Relaxed point defects in MnCo5 (P-3m1)

Each is one defect in a periodic cell, named by the atoms that it adds and removes. Nearby atoms may have rearranged, and its site needn't be the most stable one. Unless it was free, the lattice is the bulk crystal's, which may come from another functional.

One Mn vacancy (Co60Mn11, net moment 152.3 μB), relaxed in r2SCAN:
71
Lattice="8.0067 0 -4.9037 -4.0034 6.934 -4.9037 4.0034 6.934 4.9037" pbc="T T T"
Co 3.986 6.92 -7.389
Co 1.977 5.761 -6.533
Co 5.988 5.774 -6.533
Co 4.002 9.23 -6.541
Co 1.988 8.079 -5.751
Co 3.986 4.61 -5.742
Co 6.008 8.092 -5.744
Mn 6.162 10.474 -4.961
Mn 5.992 3.442 -4.908
Mn -0.019 6.929 -4.903
Mn 3.993 6.927 -4.905
Mn 8.003 6.901 -4.9
Mn 1.999 10.39 -4.905
Co 7.99 13.783 -4.917
Co 7.99 2.225 -4.084
Co -2.051 5.804 -4.055
Co 1.985 5.769 -4.051
Co 4.042 9.258 -4.076
Co 6.021 12.736 -4.053
Co 3.978 2.295 -4.043
Co 5.994 5.759 -4.049
Co -0.007 9.246 -4.039
Co 7.998 9.191 -4.018
Co -0.044 4.621 -3.279
Co 3.986 4.608 -3.254
Co 7.993 4.581 -3.268
Co -2.003 8.08 -3.25
Co 2.006 8.084 -3.263
Co 5.998 8.075 -3.26
Co 4.018 11.554 -3.273
Co 5.978 1.145 -3.25
Co 7.993 11.539 -3.228
Co 5.992 3.448 -2.451
Co 1.976 3.457 -2.454
Co 2 10.388 -2.481
Co 5.999 10.388 -2.471
Co 9.986 10.39 -2.472
Co -0.004 6.928 -2.449
Co 3.997 6.922 -2.444
Co 8.005 6.901 -2.443
Co -0.023 2.299 -1.649
Co 3.967 2.297 -1.624
Co 10.017 5.748 -1.62
Co 1.995 5.772 -1.63
Co 5.999 5.753 -1.627
Co -0.004 9.228 -1.627
Co 3.986 9.238 -1.639
Co 8.007 9.219 -1.613
Co 1.964 12.689 -1.621
Co -0.016 4.604 -0.858
Co 3.959 11.544 -0.852
Co 1.945 1.112 -0.829
Co 3.991 4.608 -0.822
Co 8.026 4.598 -0.847
Co 10.027 8.041 -0.829
Co 1.987 8.094 -0.837
Co 5.987 8.074 -0.843
Mn 1.826 10.475 -0.059
Mn 1.984 3.445 -0.002
Mn 3.988 6.918 0.019
Mn 7.988 6.915 0.005
Mn 5.976 10.388 -0.005
Co 3.941 9.26 0.829
Co 2.002 5.748 0.872
Co 5.981 5.758 0.871
Co 1.992 8.069 1.648
Co 5.964 8.081 1.645
Co 3.994 4.602 1.746
Co 1.991 3.446 2.425
Co 3.986 6.907 2.493
Co 7.969 6.924 2.457

One Co vacancy (Co59Mn12, net moment 153.6 μB), relaxed in r2SCAN:
71
Lattice="8.0067 0 -4.9037 -4.0034 6.934 -4.9037 4.0034 6.934 4.9037" pbc="T T T"
Co 6.007 3.466 -7.338
Co 4.009 6.931 -7.326
Co 6.005 10.407 -7.326
Co 4.003 9.245 -6.666
Co 2.021 5.771 -6.544
Co 6.011 5.781 -6.546
Co 2.02 8.094 -5.768
Co 5.992 8.103 -5.768
Co 4.055 4.593 -5.731
Mn 2.014 3.468 -4.902
Mn 0.016 6.934 -4.904
Mn 4.009 6.93 -4.903
Mn 7.999 6.948 -4.904
Mn 6.006 10.408 -4.903
Mn 8.007 0.205 -4.843
Mn 6.183 3.364 -4.843
Co 4.031 2.309 -4.063
Co -2.014 5.803 -4.063
Co 2.009 5.777 -4.054
Co 6.011 5.752 -4.064
Co 4.003 9.245 -4.083
Co -0.026 9.254 -4.064
Co 8.005 9.253 -4.054
Co 6.025 12.731 -4.064
Co 6.004 1.15 -3.274
Co -0.008 4.626 -3.289
Co 4.012 4.611 -3.267
Co 8.002 4.627 -3.274
Co -1.996 8.091 -3.274
Co 1.999 8.102 -3.278
Co 5.996 8.081 -3.278
Co 4.015 11.553 -3.278
Co 8.012 11.57 -3.267
Co 3.998 6.93 -2.453
Co 7.992 6.927 -2.455
Co 0.001 6.951 -2.455
Co 2.001 10.408 -2.453
Co 6.012 10.399 -2.453
Co 4.017 13.859 -2.455
Co 2 3.466 -2.434
Co 6 3.464 -2.422
Co 0 2.311 -1.696
Co 4.003 9.245 -1.653
Co 4.003 2.306 -1.642
Co 2 5.773 -1.638
Co 5.989 5.765 -1.64
Co 10.004 5.782 -1.642
Co 8.012 9.246 -1.638
Co -0.003 9.266 -1.64
Co 1.998 12.716 -1.638
Co 2.032 1.139 -0.886
Co 8.002 4.605 -0.864
Co -0.001 4.658 -0.886
Co 1.999 8.094 -0.857
Co 6.003 8.085 -0.857
Co 9.979 8.071 -0.886
Co 4.008 11.557 -0.857
Co 3.952 4.593 -0.827
Co 0 11.616 -0.827
Mn 5.999 3.464 0
Mn 3.998 6.923 0.002
Mn 7.999 6.92 -0.001
Mn 1.994 10.411 0.002
Mn 1.823 3.365 0.061
Co 1.986 5.755 0.841
Co 6 5.773 0.85
Co 4.003 9.245 0.826
Co 3.989 4.621 1.636
Co 2.003 8.081 1.614
Co 6.012 8.095 1.614
Co 4.003 6.936 2.47
